Relaxed surfaces of OScHf4Tc2Mo (P4/mmm)

Miller indices refer to the conventional cell with roughly a = 3.3 Å, c = 14.2 Å. A slab's termination, or an adsorbate's site, needn't be the most stable one. Unless it was free, the lattice is the bulk crystal's, which may come from another functional.

A (111) slab (40 Hf, 10 Mo, 10 O, 10 Sc and 20 Tc atoms), relaxed in r2SCAN with the first 32 atoms held:
90
Lattice="9.2984 0 0 2.3246 14.2484 0 0 0 26.4673" pbc="T T F"
Hf 2.325 1.065 11.305
Hf 6.974 1.065 11.305
Tc 4.649 2.454 11.534
Tc 9.298 2.454 11.534
Hf 2.325 4.142 11.813
Hf 6.974 4.142 11.813
Mo 4.649 5.797 12.087
Mo 9.298 5.797 12.087
Hf 2.325 7.452 12.361
Hf 6.974 7.452 12.361
Tc 4.649 9.139 12.64
Tc 9.298 9.139 12.64
Hf 2.325 10.528 12.869
Hf 6.974 10.528 12.869
O 2.325 12.731 13.234
Sc 4.649 12.731 13.234
O 6.974 12.731 13.234
Sc 9.298 12.731 13.234
Hf 4.649 0.686 13.598
Hf 9.298 0.686 13.598
Tc 2.325 2.075 13.828
Tc 6.974 2.075 13.828
Hf 4.649 3.763 14.107
Hf 9.298 3.763 14.107
Mo 2.325 5.418 14.38
Mo 6.974 5.418 14.38
Hf 4.649 7.072 14.654
Hf 9.298 7.072 14.654
Tc 2.325 8.76 14.933
Tc 6.974 8.76 14.933
Hf 4.649 10.149 15.163
Hf 9.298 10.149 15.163
Mo 9.852 6.39 7.886
Hf 2.403 8.388 7.878
Hf 7.054 8.259 7.985
Tc 9.323 9.847 8.162
Tc 4.692 9.9 8.17
Hf 6.993 11.339 8.348
Hf 2.326 11.374 8.361
O 2.33 13.533 8.613
O 6.972 13.517 8.622
Sc 9.294 13.484 8.839
Sc 4.663 13.458 8.853
Hf 9.326 1.406 9.049
Hf 4.625 1.416 9.052
Tc 6.931 2.842 9.323
Tc 2.329 3.001 9.335
Hf 9.179 4.439 9.629
Hf 4.707 4.49 9.567
Mo 2.192 6.077 9.567
Mo 7.017 6.155 9.773
Hf 4.666 7.826 10.079
Hf 9.317 7.866 10.134
Tc 2.348 9.486 10.344
Tc 6.991 9.481 10.341
Hf 4.654 10.93 10.547
Hf 9.309 10.948 10.534
Sc 2.334 13.117 10.941
Sc 6.97 13.109 10.941
O 4.654 13.11 11.033
O 9.298 13.118 11.018
O 4.65 12.345 15.45
O 9.293 12.353 15.435
Sc 2.316 12.346 15.527
Sc 6.977 12.354 15.526
Hf 2.314 0.266 15.933
Hf 6.969 0.285 15.92
Tc 4.632 1.733 16.127
Tc 9.275 1.728 16.123
Hf 2.306 3.348 16.333
Hf 6.957 3.388 16.388
Mo 4.606 5.059 16.694
Hf 2.444 6.776 16.839
Mo 9.431 5.138 16.9
Hf 6.916 6.725 16.9
Tc 9.294 8.213 17.132
Tc 4.692 8.373 17.144
Hf 2.297 9.808 17.419
Hf 6.998 9.798 17.416
Sc 4.654 11.979 17.628
Sc 9.285 12.005 17.615
O 6.976 11.946 17.846
O 2.319 11.93 17.855
Hf 2.323 14.089 18.107
Hf 6.954 14.124 18.119
Tc 6.931 1.314 18.297
Tc 2.3 1.367 18.306
Hf 4.569 2.955 18.482
Hf 9.22 2.826 18.589
Mo 1.771 4.824 18.581

A (111) slab (20 Hf, 5 Mo, 5 O, 5 Sc and 10 Tc atoms), relaxed in r2SCAN with the first 18 atoms held:
45
Lattice="4.6492 0 0 2.3246 14.2484 0 0 0 26.1937" pbc="T T F"
Sc 2.325 13.111 10.94
O 4.649 13.111 10.94
Hf 2.325 1.065 11.305
Tc 4.649 2.454 11.534
Hf 2.325 4.142 11.813
Mo 4.649 5.797 12.087
Hf 2.325 7.452 12.361
Tc 4.649 9.139 12.64
Hf 2.325 10.528 12.869
O 2.325 12.731 13.234
Sc 4.649 12.731 13.234
Hf 4.649 0.686 13.598
Tc 2.325 2.075 13.828
Hf 4.649 3.763 14.107
Mo 2.325 5.418 14.38
Hf 4.649 7.072 14.654
Tc 2.325 8.76 14.933
Hf 4.649 10.149 15.163
Hf 2.325 8.393 7.849
Mo 4.649 6.48 7.894
Tc 4.649 9.873 8.131
Hf 2.325 11.381 8.329
O 2.325 13.544 8.618
Sc 4.649 13.478 8.809
Hf 4.649 1.433 9.033
Tc 2.325 2.939 9.333
Mo 2.325 6.139 9.361
Hf 4.649 4.443 9.644
Hf 4.649 7.862 10.124
Tc 2.325 9.493 10.322
Hf 4.649 10.94 10.529
O 4.649 12.359 15.441
Sc 2.325 12.355 15.524
Hf 2.325 0.287 15.926
Tc 4.649 1.736 16.115
Hf 2.325 3.39 16.363
Mo 4.65 5.108 16.603
Hf 2.325 6.738 16.885
Tc 4.649 8.319 17.139
Hf 2.324 9.821 17.409
Sc 4.649 11.994 17.614
O 2.325 11.959 17.847
Hf 2.325 14.149 18.112
Tc 2.325 1.387 18.283
Hf 4.649 2.962 18.448

A (113) slab (20 Hf, 5 Mo, 5 O, 5 Sc and 10 Tc atoms), relaxed in r2SCAN with the first 21 atoms held:
45
Lattice="4.6492 0 0 2.3246 15.6923 0 0 0 27.5923" pbc="T T F"
Mo 4.649 5.263 11.714
Hf 2.325 15.627 11.665
Hf 4.649 10.593 11.763
Tc 2.325 1.196 12.291
Hf 2.325 6.766 12.459
Sc 2.325 12.593 12.755
O 4.649 12.593 12.755
Hf 4.649 2.728 13.051
Tc 4.649 8.298 13.219
Hf 4.649 14.594 13.747
Mo 2.325 4.23 13.796
Hf 2.325 9.56 13.845
Tc 4.649 0.162 14.373
Hf 4.649 5.733 14.542
O 2.325 11.56 14.837
Sc 4.649 11.56 14.837
Hf 2.325 1.695 15.133
Tc 2.325 7.265 15.302
Hf 2.325 13.56 15.83
Mo 4.649 3.197 15.879
Hf 4.649 8.526 15.927
Hf 4.649 2.241 7.597
Tc 2.325 3.45 8.312
Sc 2.325 14.594 8.838
O 4.649 14.545 8.873
Hf 4.649 4.869 8.997
Hf 2.325 0.942 9.498
Mo 2.325 6.343 9.71
Tc 4.649 2.256 10.177
Hf 4.649 7.795 10.446
O 2.325 13.676 10.656
Sc 4.649 13.698 10.75
Hf 2.325 3.751 11.001
Tc 2.325 9.255 11.158
Tc 4.649 14.891 16.439
Hf 2.325 4.65 16.573
O 4.649 10.487 16.613
Sc 2.325 10.633 16.886
Hf 4.649 0.65 17.139
Tc 4.649 6.109 17.365
Mo 2.325 2.045 17.887
Hf 2.325 7.391 18.02
Hf 4.649 3.536 18.598
Tc 2.325 5.003 19.242
Hf 4.649 6.193 19.934

A (310) slab (40 Hf, 10 Mo, 10 O, 10 Sc and 20 Tc atoms), relaxed in r2SCAN with the first 36 atoms held:
90
Lattice="10.396 0 0 0 14.0575 0 0 0 24.3564" pbc="T T F"
Sc 2.079 0 10.619
O 7.277 0 10.619
Hf 7.277 2.233 10.619
Tc 2.079 3.641 10.619
Hf 7.277 5.352 10.619
Mo 2.079 7.029 10.619
Hf 7.277 8.706 10.619
Tc 2.079 10.417 10.619
Hf 7.277 11.824 10.619
O 4.158 0 11.658
Sc 9.356 0 11.658
Hf 4.158 2.233 11.658
Tc 9.356 3.641 11.658
Hf 4.158 5.352 11.658
Mo 9.356 7.029 11.658
Hf 4.158 8.706 11.658
Tc 9.356 10.417 11.658
Hf 4.158 11.824 11.658
O 1.04 0 12.698
Sc 6.238 0 12.698
Hf 1.04 2.233 12.698
Tc 6.238 3.641 12.698
Hf 1.04 5.352 12.698
Mo 6.238 7.029 12.698
Hf 1.04 8.706 12.698
Tc 6.238 10.417 12.698
Hf 1.04 11.824 12.698
Sc 3.119 0 13.738
O 8.317 0 13.738
Hf 8.317 2.233 13.738
Tc 3.119 3.641 13.738
Hf 8.317 5.352 13.738
Mo 3.119 7.029 13.738
Hf 8.317 8.706 13.738
Tc 3.119 10.417 13.738
Hf 8.317 11.824 13.738
O 6.45 0 7.645
Hf 6.367 2.143 7.626
Hf 6.367 11.914 7.626
Sc 1.147 0 7.706
Tc 1.06 3.828 7.732
Hf 6.324 5.328 7.659
Mo 0.568 7.029 7.656
Hf 6.324 8.729 7.659
Tc 1.06 10.229 7.732
O 3.073 0 8.543
Hf 3.044 2.272 8.524
Tc 8.215 3.698 8.517
Mo 8.521 7.029 8.478
Tc 8.215 10.36 8.517
Hf 3.044 11.786 8.524
Hf 3.011 5.385 8.573
Hf 3.011 8.673 8.573
Sc 8.283 0 8.736
Mo 5.273 7.029 9.441
O 10.37 0 9.527
Hf 0.008 2.243 9.517
Tc 5.189 3.639 9.48
Tc 5.189 10.419 9.48
Hf 0.008 11.815 9.517
Sc 5.185 0 9.592
Hf 0.007 5.314 9.664
Hf 0.007 8.744 9.664
Hf 5.191 5.314 14.693
Hf 5.191 8.744 14.693
Sc 0.013 0 14.764
O 5.224 0 14.83
Hf 5.19 2.243 14.839
Hf 5.19 11.815 14.839
Tc 0.009 3.639 14.876
Mo 10.321 7.029 14.915
Tc 0.009 10.419 14.876
Sc 7.311 0 15.62
O 2.125 0 15.813
Hf 2.154 2.272 15.832
Tc 7.379 3.698 15.84
Hf 2.187 5.385 15.784
Hf 2.187 8.673 15.784
Tc 7.379 10.36 15.84
Hf 2.154 11.786 15.832
Mo 7.073 7.029 15.879
Tc 4.138 3.828 16.624
Tc 4.138 10.229 16.624
Sc 4.051 0 16.65
O 9.144 0 16.711
Hf 9.227 2.143 16.731
Hf 9.269 5.328 16.698
Mo 4.63 7.029 16.7
Hf 9.269 8.729 16.698
Hf 9.227 11.914 16.731

A (001) slab (4 Hf, 1 Mo, 1 O, 1 Sc and 2 Tc atoms), relaxed in r2SCAN with the first 3 atoms held:
9
Lattice="3.2875 0 0 0 3.2875 0 0 0 26.8245" pbc="T T F"
Tc 1.644 1.644 11.141
Hf 0 0 12.852
Mo 1.644 1.644 14.529
O 0 0 7.441
Sc 1.644 1.644 7.639
Hf 0 0 9.735
Hf 0 0 16.2
Tc 1.644 1.644 17.929
Hf 0 0 19.311
